Relaxed crystal structures

PuSi2 (P6/mmm), relaxed in r2SCAN:
{"group": "P6/mmm", "cell": {"a": 4.022, "c": 4.021}, "sites": [["Pu", "1a", 0, 0, 0], ["Si", "2d", "1/3", "2/3", 0.5]]}
